Relaxed structures: Al0.75Ga0.25As/Al0.25Ga0.75As on AlAs(001)

Each layer is strained to the substrate's lattice, and an alloy is one quasirandom cell.

Bulk Al0.25Ga0.75As, strained in its (001) plane (4 Al, 16 As and 12 Ga atoms), relaxed in r2SCAN+rVV10:
32
Lattice="8.0115 0 0 0 8.0115 0 0 0 11.2899" pbc="T T T"
Al 0 0.001 0.705
Ga 4.008 0 0.706
Ga 4.007 4.006 0.705
Ga 8.01 4.006 0.703
As 2.002 0 2.117
As 2.003 4.006 2.118
As 6.009 4.007 2.119
As 6.011 8.01 2.118
Al 2.004 2.002 3.526
Ga 6.007 2.002 3.532
Al 2.004 6.009 3.526
Ga 6.007 6.009 3.532
As 0.002 2.003 4.939
As 4.004 2.004 4.941
As 0.001 6.008 4.937
As 4.005 6.007 4.939
Ga 4.009 4.007 6.352
Ga 8.009 4.007 6.352
Ga 4.008 8.01 6.351
Ga 8.008 8.01 6.352
As 2.003 0.001 7.762
As 6.008 0 7.765
As 2.004 4.005 7.76
As 6.007 4.006 7.763
Al 2.002 2.005 9.172
Ga 6.008 2.004 9.174
Ga 2.003 6.007 9.17
Ga 6.009 6.007 9.172
As 0 2.002 10.583
As 4.005 2.003 10.582
As 4.007 6.008 10.583
As 8.01 6.01 10.584

A superlattice of the two layers (26 Al, 48 As and 22 Ga atoms), relaxed in r2SCAN:
96
Lattice="8.0115 0 0 0 8.0115 0 0 0 33.9138" pbc="T T T"
Al 4.009 0 0.716
Al 8.009 0 0.712
Ga 4.008 4.005 0.712
Al 8.009 4.006 0.709
As 2.003 0 2.126
As 6.009 0 2.129
As 2 4.006 2.128
As 6.011 4.006 2.13
Al 2.003 2.002 3.54
Al 6.009 2.002 3.541
Al 2.002 6.009 3.541
Al 6.009 6.009 3.542
As 0.001 2.003 4.953
As 4.006 2.003 4.951
As 4.006 6.009 4.952
As 8.01 6.008 4.955
Al 0.002 0.001 6.367
Ga 4.006 0.001 6.37
Al 0.001 4.004 6.367
Ga 4.006 4.004 6.37
As 2.001 0 7.786
As 2 4.006 7.785
As 6.012 4.009 7.783
As 6.011 8.007 7.784
Al 2.005 2.004 9.194
Ga 6.006 2.003 9.195
Al 2.005 6.007 9.198
Al 6.005 6.007 9.202
As 0.003 2.002 10.611
As 4.003 1.998 10.613
As 0 6.009 10.61
As 4.005 6.012 10.613
Al 8.01 0 12.026
Ga 4.007 4.005 12.025
Al 8.01 4.006 12.023
Al 4.008 8.011 12.032
As 2.002 0.001 13.443
As 6.01 0 13.444
As 2 4.005 13.442
As 6.01 4.006 13.443
Al 2.003 2.004 14.856
Al 6.008 2.004 14.856
Al 2.003 6.008 14.855
Al 6.008 6.008 14.856
As 4.006 2.003 16.266
As 8.01 2.002 16.266
As 4.006 6.009 16.265
As 8.011 6.011 16.266
Al 0.002 0 17.682
Ga 4.007 0 17.683
Ga 0 4.006 17.68
Ga 4.006 4.006 17.682
As 2.001 0 19.096
As 6.011 0 19.094
As 2.003 4.006 19.098
As 6.008 4.006 19.095
Al 2.005 2.002 20.502
Ga 6.007 2.003 20.509
Al 2.005 6.01 20.502
Ga 6.007 6.009 20.508
As 0.003 2.003 21.915
As 4.004 2.004 21.917
As 0.002 6.009 21.913
As 4.005 6.008 21.915
Ga 4.009 4.008 23.328
Ga 8.009 4.007 23.327
Ga 4.009 8.01 23.328
Ga 8.009 8.01 23.327
As 2.003 0.003 24.739
As 6.009 0 24.741
As 2.004 4.004 24.738
As 6.008 4.006 24.74
Ga 2.002 6.008 26.146
Ga 6.009 6.007 26.149
Al 2.001 2.005 26.15
Ga 6.008 2.004 26.151
As 0 2.001 27.562
As 4.005 2.003 27.56
As -0.001 6.012 27.562
As 4.007 6.009 27.56
Al 0.001 0.001 28.975
Ga 4.008 0 28.974
Ga 4.007 4.006 28.972
Ga 8.011 4.007 28.97
As 2.003 0 30.387
As 2.003 4.006 30.386
As 6.009 4.007 30.385
As 6.01 8.01 30.387
Al 2.003 2.004 31.795
Ga 6.007 2.004 31.8
Al 2.003 6.008 31.795
Ga 6.007 6.007 31.801
As 0.003 2.002 33.213
As 4.003 2.001 33.213
As 0.003 6.009 33.213
As 4.002 6.01 33.213
